Relaxed structures: amorphous Si0.7Sn0.3O2 on 4H-SiC

The learned potential PET-MAD made the insulator by melting and quenching. DFT then relaxed each cell, the stacks only partly.

A periodic stack with two interfaces, and hydrogen caps where the channel is cut (C120H24O84Si145Sn11), relaxed in r2SCAN:
384
Lattice="9.2284 5.328 0 -9.2284 5.328 0 0 0 46.2076" pbc="T T T"
Si -6.128 5.358 0.005
Si 6.136 5.369 0.015
Si -0.003 0.006 0.088
Si 1.53 2.634 0.058
C -1.493 4.446 0.549
C 0.036 7.105 0.544
C -3.07 1.821 0.573
C 3.134 1.81 0.561
C 1.536 4.419 0.636
C 4.595 4.478 0.63
C -3.077 7.128 0.569
C 3.078 7.1 0.607
C -1.553 9.753 0.615
C -0.002 1.77 0.727
C -4.625 4.437 0.66
C -7.677 4.459 0.67
Si -3.077 1.791 2.487
Si -7.685 4.445 2.526
Si -4.606 4.445 2.517
Si -1.53 4.446 2.47
Si 1.534 4.441 2.508
Si 4.606 4.446 2.502
Si -6.134 7.114 2.484
Si -3.081 7.114 2.471
Si 0.009 7.104 2.471
Si 3.079 7.104 2.493
Si -1.543 9.763 2.504
Si -0.004 1.781 2.551
C -1.538 0.888 3.142
C 1.538 0.888 3.142
C -6.152 3.552 3.142
C -3.076 3.552 3.142
C 0 3.552 3.142
C 3.076 3.552 3.142
C 6.152 3.552 3.142
C -4.614 6.216 3.142
C -1.538 6.216 3.142
C 1.538 6.216 3.142
C 4.614 6.216 3.142
C 0 8.88 3.142
Si -1.538 0.888 5.036
Si 1.538 0.888 5.036
Si -6.152 3.552 5.036
Si -3.076 3.552 5.036
Si 0 3.552 5.036
Si 3.076 3.552 5.036
Si 6.152 3.552 5.036
Si -4.614 6.216 5.036
Si -1.538 6.216 5.036
Si 1.538 6.216 5.036
Si 4.614 6.216 5.036
Si 0 8.88 5.036
C -3.076 1.776 5.666
C 0 1.776 5.666
C 3.076 1.776 5.666
C -7.69 4.44 5.666
C -4.614 4.44 5.666
C -1.538 4.44 5.666
C 1.538 4.44 5.666
C 4.614 4.44 5.666
C 7.69 4.44 5.666
C -3.076 7.104 5.666
C 0 7.104 5.666
C 3.076 7.104 5.666
Si -3.076 1.776 7.554
Si 0 1.776 7.554
Si 3.076 1.776 7.554
Si -7.69 4.44 7.554
Si -4.614 4.44 7.554
Si -1.538 4.44 7.554
Si 1.538 4.44 7.554
Si 4.614 4.44 7.554
Si 7.69 4.44 7.554
Si -3.076 7.104 7.554
Si 0 7.104 7.554
Si 3.076 7.104 7.554
C 0 0 8.178
C -4.614 2.664 8.178
C -1.538 2.664 8.178
C 1.538 2.664 8.178
C 4.614 2.664 8.178
C -6.152 5.328 8.178
C -3.076 5.328 8.178
C 0 5.328 8.178
C 3.076 5.328 8.178
C 6.152 5.328 8.178
C -1.538 7.992 8.178
C 1.538 7.992 8.178
Si 0 0 10.071
Si -4.614 2.664 10.071
Si -1.538 2.664 10.071
Si 1.538 2.664 10.071
Si 4.614 2.664 10.071
Si -6.152 5.328 10.071
Si -3.076 5.328 10.071
Si 0 5.328 10.071
Si 3.076 5.328 10.071
Si 6.152 5.328 10.071
Si -1.538 7.992 10.071
Si 1.538 7.992 10.071
C -3.076 1.776 10.702
C 0 1.776 10.702
C 3.076 1.776 10.702
C -7.69 4.44 10.702
C -4.614 4.44 10.702
C -1.538 4.44 10.702
C 1.538 4.44 10.702
C 4.614 4.44 10.702
C 7.69 4.44 10.702
C -3.076 7.104 10.702
C 0 7.104 10.702
C 3.076 7.104 10.702
H -3.076 1.776 11.772
H 0 1.776 11.772
H 3.076 1.776 11.772
H -7.69 4.44 11.772
H -4.614 4.44 11.772
H -1.538 4.44 11.772
H 1.538 4.44 11.772
H 4.614 4.44 11.772
H 7.69 4.44 11.772
H -3.076 7.104 11.772
H 0 7.104 11.772
H 3.076 7.104 11.772
H -3.076 1.776 15.632
H 0 1.776 15.632
H 3.076 1.776 15.632
H -7.69 4.44 15.632
H -4.614 4.44 15.632
H -1.538 4.44 15.632
H 1.538 4.44 15.632
H 4.614 4.44 15.632
H 7.69 4.44 15.632
H -3.076 7.104 15.632
H 0 7.104 15.632
H 3.076 7.104 15.632
C -3.076 1.776 16.702
C 0 1.776 16.702
C 3.076 1.776 16.702
C -7.69 4.44 16.702
C -4.614 4.44 16.702
C -1.538 4.44 16.702
C 1.538 4.44 16.702
C 4.614 4.44 16.702
C 7.69 4.44 16.702
C -3.076 7.104 16.702
C 0 7.104 16.702
C 3.076 7.104 16.702
Si 0 0 17.333
Si -4.614 2.664 17.333
Si -1.538 2.664 17.333
Si 1.538 2.664 17.333
Si 4.614 2.664 17.333
Si -6.152 5.328 17.333
Si -3.076 5.328 17.333
Si 0 5.328 17.333
Si 3.076 5.328 17.333
Si 6.152 5.328 17.333
Si -1.538 7.992 17.333
Si 1.538 7.992 17.333
C 0 0 19.227
C -4.614 2.664 19.227
C -1.538 2.664 19.227
C 1.538 2.664 19.227
C 4.614 2.664 19.227
C -6.152 5.328 19.227
C -3.076 5.328 19.227
C 0 5.328 19.227
C 3.076 5.328 19.227
C 6.152 5.328 19.227
C -1.538 7.992 19.227
C 1.538 7.992 19.227
Si -3.076 1.776 19.85
Si 0 1.776 19.85
Si 3.076 1.776 19.85
Si -7.69 4.44 19.85
Si -4.614 4.44 19.85
Si -1.538 4.44 19.85
Si 1.538 4.44 19.85
Si 4.614 4.44 19.85
Si 7.69 4.44 19.85
Si -3.076 7.104 19.85
Si 0 7.104 19.85
Si 3.076 7.104 19.85
C -3.076 1.776 21.738
C 0 1.776 21.738
C 3.076 1.776 21.738
C -7.69 4.44 21.738
C -4.614 4.44 21.738
C -1.538 4.44 21.738
C 1.538 4.44 21.738
C 4.614 4.44 21.738
C 7.69 4.44 21.738
C -3.076 7.104 21.738
C 0 7.104 21.738
C 3.076 7.104 21.738
Si -1.538 0.888 22.369
Si 1.538 0.888 22.369
Si -6.152 3.552 22.369
Si -3.076 3.552 22.369
Si 0 3.552 22.369
Si 3.076 3.552 22.369
Si 6.152 3.552 22.369
Si -4.614 6.216 22.369
Si -1.538 6.216 22.369
Si 1.538 6.216 22.369
Si 4.614 6.216 22.369
Si 0 8.88 22.369
C -1.538 0.888 24.262
C 1.538 0.888 24.262
C -6.152 3.552 24.262
C -3.076 3.552 24.262
C 0 3.552 24.262
C 3.076 3.552 24.262
C 6.152 3.552 24.262
C -4.614 6.216 24.262
C -1.538 6.216 24.262
C 1.538 6.216 24.262
C 4.614 6.216 24.262
C 0 8.88 24.262
Si -0.003 1.773 24.882
Si -7.692 4.441 24.907
Si -4.617 4.437 24.904
Si -1.54 4.446 24.855
Si 1.538 4.44 24.925
Si 4.614 4.441 24.906
Si -6.151 7.099 24.917
Si -3.084 7.112 24.922
Si 0.002 7.099 24.907
Si 3.071 7.097 24.925
Si 6.14 7.106 24.899
Si -1.526 9.767 24.904
C -1.557 4.445 26.685
C -0.027 1.766 26.751
C -4.623 4.42 26.785
C 1.531 4.417 26.849
C 4.621 4.433 26.781
C -6.164 7.077 26.815
C -3.104 7.116 26.838
C -0.004 7.07 26.796
C 3.049 7.07 26.831
C 6.118 7.091 26.788
C -1.502 9.753 26.791
C 1.531 9.755 26.791
Si -1.571 2.679 27.305
Si 0.021 0.019 27.434
Si 1.506 2.621 27.415
Si -3.089 5.321 27.367
Si -0.043 5.293 27.416
Si 6.18 5.31 27.38
Si -1.525 7.977 27.449
Si 1.508 7.981 27.439
Si 4.572 2.683 27.479
Si -6.15 5.291 27.455
Si 3.095 5.292 27.487
Si 4.574 7.98 27.474
O -1.594 2.895 28.915
O 1.407 2.453 29.035
O -2.939 5.205 28.996
O -0.3 5.154 29.05
O 6.34 5.267 28.968
O -1.449 7.924 29.049
O 0.168 0.17 29.105
O 4.393 2.819 29.101
O 3.199 5.127 29.117
O -6.168 5.2 29.086
O 4.44 7.987 29.092
O 1.463 8.054 29.091
Si -1.66 4.4 29.596
Si 0.856 1.322 30.076
Si 3.799 3.963 30.148
Sn -6.085 3.599 30.281
Si 6.469 5.156 30.575
Sn -0.225 8.218 30.572
O 5.066 4.492 31.034
O -0.227 2.104 31.086
O -1.929 4.029 31.132
O 6.475 6.69 31.084
O -1.457 9.705 31.117
O 2.74 3.562 31.249
O -7.374 6.288 31.291
O 1.561 8.577 31.518
Si -1.747 2.482 31.608
O -0.573 6.563 31.563
O -4.696 3.666 31.764
Sn 1.515 2.637 32.518
O 0.564 4.359 32.702
Si 0.068 5.859 32.899
O -1.816 2.449 33.201
Si -4.943 4.067 33.3
O -0.078 8.97 33.287
O -6.553 4.194 33.421
O 1.364 6.782 33.354
Si 1.449 8.417 33.434
O 3.215 2.397 33.745
O -4.385 5.594 33.752
O -2.725 8.543 33.85
O 0.561 1.906 34.136
O -1.118 5.813 34.064
Si -1.31 9.265 34.262
Si -1.014 1.758 34.433
O 5.221 5.712 34.409
Sn 4.383 4.002 34.55
O -4.539 3.156 34.616
O 7.91 5.479 34.559
Si -5.391 6.511 34.702
Sn -2.418 6.783 35.102
O 1.597 8.453 35.225
O 2.691 4.509 35.458
O -4.351 7.548 35.479
O -1.076 8.277 35.631
O -1.783 2.306 35.759
O -6.097 5.582 35.782
Sn 5.666 6.805 36.066
Sn -5.853 3.581 36.155
O 3.616 6.739 36.472
Si 2.585 5.481 36.774
O -2.684 6.084 36.928
Sn 0.52 8.119 36.931
O 6.274 5.203 37.113
O 1.135 6.217 37.079
O -4.225 3.226 37.352
O 2.117 9.121 37.72
O -0.316 9.846 37.735
O 3.119 4.518 37.974
Si 7.29 4.557 38.21
O -4.65 7.485 38.22
O -2.108 8.254 38.22
Sn -7.807 5.836 38.269
Si -3.101 6.968 38.257
Si -4.229 2.977 39.016
Si 3.786 3.41 38.98
O -2.653 3.185 39.251
O 4.556 6.829 39.459
O 7.252 5.262 39.632
O -2.74 6.136 39.603
O 2.553 2.697 39.742
O -5.185 4.051 39.802
O 4.865 4.008 39.967
O -0.275 2.516 40.058
O -7.319 5.488 40.391
O 1.737 8.153 40.435
O -0.23 6.404 40.474
Si -1.771 2.888 40.583
Si -6.519 4.099 40.74
Sn 5.599 5.675 40.733
Si -1.739 5.876 40.861
Sn 1.317 2.373 41.175
O -1.672 4.342 41.319
Si 0.764 7.301 41.398
O -2.556 1.84 41.525
O -2.187 6.71 42.178
O -6.119 3.926 42.321
O -0.146 8.332 42.271
O 4.536 5.234 42.416
O 1.618 6.417 42.445
O 0.332 1.336 42.482
O 1.646 3.859 42.456
O 6.618 3.893 42.631
Si -1.59 8.012 42.914
Si 1.619 5.131 43.426
Si 5.348 4.41 43.519
Si -6.126 3.698 43.9
Si 0.085 1.612 44.013
O 4.761 3.129 44.447
O -4.866 2.846 44.527
O 0.303 5.246 44.46
O 2.859 5.239 44.536
O -1.477 7.88 44.531
O -1.225 2.455 44.551
O -6.141 5.184 44.595
O -3.204 5.188 44.553
O 6.003 5.416 44.622
O 1.791 8.248 44.553
O -0.014 0.123 44.681
O 1.375 2.405 44.667
Si -4.624 2.704 46.144
Si 4.66 2.769 46.068
Si 0.057 5.323 46.082
Si -3.077 5.352 46.109
Si -1.52 7.982 46.141
Si -1.493 2.661 46.156
Si 3.04 5.331 46.166
Si 1.579 8.048 46.167

A periodic stack with two interfaces, and hydrogen caps where the channel is cut (C120H24O84Si145Sn11), relaxed in r2SCAN:
384
Lattice="9.2284 5.328 0 -9.2284 5.328 0 0 0 47.1693" pbc="T T T"
Si 1.557 2.617 0.032
Si -1.512 7.965 -0.004
Si -4.551 2.693 0.062
Si 0.004 5.321 0.093
Si 1.523 8.003 0.125
C 4.595 4.487 0.539
C -3.108 7.144 0.512
C -3.03 1.784 0.612
C 0.004 1.751 0.63
C 1.557 4.433 0.618
C -7.719 4.463 0.59
C -4.586 4.46 0.645
C -6.13 7.053 0.586
C -1.552 9.744 0.607
C -1.538 4.454 0.651
C -0.001 7.095 0.72
C 3.098 7.157 0.658
Si -3.064 1.776 2.505
Si 0 1.764 2.507
Si -4.609 4.45 2.517
Si -1.54 4.441 2.524
Si 1.544 4.437 2.512
Si 4.611 4.445 2.47
Si -7.698 4.454 2.502
Si -6.14 7.087 2.482
Si -3.089 7.116 2.463
Si 3.083 7.111 2.533
Si -1.541 9.761 2.5
Si -0.005 7.102 2.559
C -1.538 0.888 3.142
C 1.538 0.888 3.142
C -6.152 3.552 3.142
C -3.076 3.552 3.142
C 0 3.552 3.142
C 3.076 3.552 3.142
C 6.152 3.552 3.142
C -4.614 6.216 3.142
C -1.538 6.216 3.142
C 1.538 6.216 3.142
C 4.614 6.216 3.142
C 0 8.88 3.142
Si -1.538 0.888 5.036
Si 1.538 0.888 5.036
Si -6.152 3.552 5.036
Si -3.076 3.552 5.036
Si 0 3.552 5.036
Si 3.076 3.552 5.036
Si 6.152 3.552 5.036
Si -4.614 6.216 5.036
Si -1.538 6.216 5.036
Si 1.538 6.216 5.036
Si 4.614 6.216 5.036
Si 0 8.88 5.036
C -3.076 1.776 5.666
C 0 1.776 5.666
C 3.076 1.776 5.666
C -7.69 4.44 5.666
C -4.614 4.44 5.666
C -1.538 4.44 5.666
C 1.538 4.44 5.666
C 4.614 4.44 5.666
C 7.69 4.44 5.666
C -3.076 7.104 5.666
C 0 7.104 5.666
C 3.076 7.104 5.666
Si -3.076 1.776 7.554
Si 0 1.776 7.554
Si 3.076 1.776 7.554
Si -7.69 4.44 7.554
Si -4.614 4.44 7.554
Si -1.538 4.44 7.554
Si 1.538 4.44 7.554
Si 4.614 4.44 7.554
Si 7.69 4.44 7.554
Si -3.076 7.104 7.554
Si 0 7.104 7.554
Si 3.076 7.104 7.554
C 0 0 8.178
C -4.614 2.664 8.178
C -1.538 2.664 8.178
C 1.538 2.664 8.178
C 4.614 2.664 8.178
C -6.152 5.328 8.178
C -3.076 5.328 8.178
C 0 5.328 8.178
C 3.076 5.328 8.178
C 6.152 5.328 8.178
C -1.538 7.992 8.178
C 1.538 7.992 8.178
Si 0 0 10.071
Si -4.614 2.664 10.071
Si -1.538 2.664 10.071
Si 1.538 2.664 10.071
Si 4.614 2.664 10.071
Si -6.152 5.328 10.071
Si -3.076 5.328 10.071
Si 0 5.328 10.071
Si 3.076 5.328 10.071
Si 6.152 5.328 10.071
Si -1.538 7.992 10.071
Si 1.538 7.992 10.071
C -3.076 1.776 10.702
C 0 1.776 10.702
C 3.076 1.776 10.702
C -7.69 4.44 10.702
C -4.614 4.44 10.702
C -1.538 4.44 10.702
C 1.538 4.44 10.702
C 4.614 4.44 10.702
C 7.69 4.44 10.702
C -3.076 7.104 10.702
C 0 7.104 10.702
C 3.076 7.104 10.702
H -3.076 1.776 11.772
H 0 1.776 11.772
H 3.076 1.776 11.772
H -7.69 4.44 11.772
H -4.614 4.44 11.772
H -1.538 4.44 11.772
H 1.538 4.44 11.772
H 4.614 4.44 11.772
H 7.69 4.44 11.772
H -3.076 7.104 11.772
H 0 7.104 11.772
H 3.076 7.104 11.772
H -3.076 1.776 15.632
H 0 1.776 15.632
H 3.076 1.776 15.632
H -7.69 4.44 15.632
H -4.614 4.44 15.632
H -1.538 4.44 15.632
H 1.538 4.44 15.632
H 4.614 4.44 15.632
H 7.69 4.44 15.632
H -3.076 7.104 15.632
H 0 7.104 15.632
H 3.076 7.104 15.632
C -3.076 1.776 16.702
C 0 1.776 16.702
C 3.076 1.776 16.702
C -7.69 4.44 16.702
C -4.614 4.44 16.702
C -1.538 4.44 16.702
C 1.538 4.44 16.702
C 4.614 4.44 16.702
C 7.69 4.44 16.702
C -3.076 7.104 16.702
C 0 7.104 16.702
C 3.076 7.104 16.702
Si 0 0 17.333
Si -4.614 2.664 17.333
Si -1.538 2.664 17.333
Si 1.538 2.664 17.333
Si 4.614 2.664 17.333
Si -6.152 5.328 17.333
Si -3.076 5.328 17.333
Si 0 5.328 17.333
Si 3.076 5.328 17.333
Si 6.152 5.328 17.333
Si -1.538 7.992 17.333
Si 1.538 7.992 17.333
C 0 0 19.227
C -4.614 2.664 19.227
C -1.538 2.664 19.227
C 1.538 2.664 19.227
C 4.614 2.664 19.227
C -6.152 5.328 19.227
C -3.076 5.328 19.227
C 0 5.328 19.227
C 3.076 5.328 19.227
C 6.152 5.328 19.227
C -1.538 7.992 19.227
C 1.538 7.992 19.227
Si -3.076 1.776 19.85
Si 0 1.776 19.85
Si 3.076 1.776 19.85
Si -7.69 4.44 19.85
Si -4.614 4.44 19.85
Si -1.538 4.44 19.85
Si 1.538 4.44 19.85
Si 4.614 4.44 19.85
Si 7.69 4.44 19.85
Si -3.076 7.104 19.85
Si 0 7.104 19.85
Si 3.076 7.104 19.85
C -3.076 1.776 21.738
C 0 1.776 21.738
C 3.076 1.776 21.738
C -7.69 4.44 21.738
C -4.614 4.44 21.738
C -1.538 4.44 21.738
C 1.538 4.44 21.738
C 4.614 4.44 21.738
C 7.69 4.44 21.738
C -3.076 7.104 21.738
C 0 7.104 21.738
C 3.076 7.104 21.738
Si -1.538 0.888 22.369
Si 1.538 0.888 22.369
Si -6.152 3.552 22.369
Si -3.076 3.552 22.369
Si 0 3.552 22.369
Si 3.076 3.552 22.369
Si 6.152 3.552 22.369
Si -4.614 6.216 22.369
Si -1.538 6.216 22.369
Si 1.538 6.216 22.369
Si 4.614 6.216 22.369
Si 0 8.88 22.369
C -1.538 0.888 24.262
C 1.538 0.888 24.262
C -6.152 3.552 24.262
C -3.076 3.552 24.262
C 0 3.552 24.262
C 3.076 3.552 24.262
C 6.152 3.552 24.262
C -4.614 6.216 24.262
C -1.538 6.216 24.262
C 1.538 6.216 24.262
C 4.614 6.216 24.262
C 0 8.88 24.262
Si 3.074 7.101 24.848
Si -0.007 1.77 24.925
Si -7.682 4.442 24.877
Si -4.609 4.446 24.886
Si -1.54 4.423 24.898
Si 1.545 4.435 24.923
Si 4.61 4.45 24.91
Si -6.162 7.094 24.916
Si -3.078 7.108 24.883
Si -0.001 7.106 24.867
Si 6.154 7.1 24.878
Si -1.543 9.763 24.893
C -7.67 4.431 26.744
C -0.009 7.101 26.746
C 3.068 7.106 26.688
C -4.589 4.449 26.781
C -1.54 4.398 26.803
C 4.6 4.46 26.834
C -6.176 7.075 26.823
C -3.088 7.12 26.78
C 6.141 7.088 26.751
C -1.555 9.755 26.807
C -0.032 1.744 26.858
C 1.55 4.423 26.875
Si 1.542 7.988 27.313
Si 4.607 7.987 27.293
Si 4.575 2.668 27.386
Si -3.063 5.34 27.376
Si -0.003 5.318 27.363
Si 6.147 5.343 27.433
Si -1.534 7.989 27.376
Si 0.023 10.586 27.399
Si -1.597 2.613 27.489
Si 1.511 2.613 27.511
Si -6.138 5.28 27.471
Si 3.074 5.391 27.459
O 4.468 7.915 28.919
O 4.525 2.72 28.995
O -2.851 5.536 29.023
O -0.185 5.475 28.995
O 1.679 7.902 28.955
O 0.137 10.3 28.99
O -1.859 2.477 29.142
O 1.407 2.495 29.119
O -6.073 5.093 29.069
O 6.235 5.463 29.085
O 3.085 5.754 29.095
O -1.441 7.808 29.107
Si -1.495 6.205 29.594
Si 3.089 7.331 29.607
Si 6.803 6.606 30.134
Si 4.215 2.803 30.559
Sn -0.404 9.597 30.698
Sn -5.732 4.701 30.998
O 8.012 6.005 31.018
O 3.143 8.044 31.046
Sn 1.528 2.675 31.068
O 3.122 3.865 31.095
O -5.794 6.766 31.067
O -1.338 6.101 31.205
O -3.55 8.408 31.156
O 0.034 3.889 31.322
O 5.724 6.857 31.355
O -7.872 4.605 31.638
O -3.832 4.609 31.565
Si -0.105 5.281 32.048
O 1.225 6.176 32.117
O -1.246 8.675 32.251
O 0.974 1.631 32.623
Si -2.855 8.68 32.58
Sn -2.767 5.398 32.94
Si 5.357 6.345 32.868
O 3.764 6.371 33.033
Si -7.753 5.503 33.058
O 5.906 4.806 33.157
O -6.124 5.271 33.257
Si 2.218 6.29 33.422
O -3.288 7.297 33.44
O -0.917 5.156 33.456
O -3.334 2.059 34.035
O 2.007 4.924 34.229
O 2.936 2.483 34.315
O 1.695 7.557 34.266
O 0.566 10.29 34.282
O -3.653 4.647 34.634
Sn -5.121 6.32 34.794
Si 2.5 3.753 35.215
Si -3.749 3.048 35.261
Sn 0.565 8.666 35.339
O 3.911 8.269 35.716
O -1.083 7.939 35.978
O 3.833 4.176 36.081
O -6.236 5.369 36.087
O -3.973 7.213 36.142
O 1.305 3.474 36.248
O -2.928 2.788 36.638
Si -5.971 3.974 36.797
Si 4.534 3.045 37.028
O 1.665 8.828 37.123
O 3.313 2.331 37.829
O -0.494 4.904 37.849
Sn -1.786 8.237 37.819
O 5.7 3.752 37.892
Sn 1.273 4.138 38.084
O -5.174 3.974 38.173
O -0.541 9.738 38.162
Sn -3.612 2.857 38.543
O 2.582 5.513 38.548
Si 0.987 9.493 38.66
O -7.353 5.496 38.871
O -2.093 6.676 38.908
Si 2.558 1.65 39.129
Si -1.329 5.255 39.197
O 1.293 2.647 39.344
O 4.826 6.644 39.444
O -2.406 4.044 39.489
O 1.055 8.333 39.71
Si 3.482 5.761 39.905
O -5.519 7.005 40.243
O -0.222 5.415 40.376
O 3.876 4.304 40.495
O 2.605 6.575 41.009
Sn 0.704 6.968 41.192
Si 4.184 2.89 41.275
O -3.438 8.262 41.518
O -0.837 7.983 41.721
O 3.419 2.452 42.597
Si -2.22 8.066 42.569
O 2.935 5.054 43.204
O -2.482 6.624 43.306
O 0.599 3.167 43.41
O -1.835 4.06 43.415
O -1.42 1.336 43.548
O -4.373 4.582 43.528
O -1.983 9.393 43.49
O 0.914 6.714 43.556
O 3.212 7.843 43.719
Si -2.892 5.168 43.923
Si -0.868 2.85 43.976
Si 2.596 6.367 44.045
Sn 2.543 3.28 44.118
Si 7.59 5.333 44.464
Si -5.276 3.719 44.566
Si 0.131 7.013 45.02
O 4.232 2.892 45.391
O -6.1 4.816 45.484
O 8.924 5.221 45.453
O -2.967 5.332 45.532
O 6.32 5.417 45.496
O 2.849 5.694 45.538
O -1.213 7.795 45.508
O 1.551 2.479 45.609
O -4.429 2.797 45.606
O -1.252 2.826 45.574
O 0.017 5.507 45.615
O 1.356 7.883 45.658
Si 4.521 2.72 46.982
Si -6.139 5.25 47.105
Si 6.169 5.345 47.129
Si 9.174 5.318 47.096
Si -1.476 2.696 47.164
Si -3.056 5.346 47.153
Si 3.048 5.415 47.159
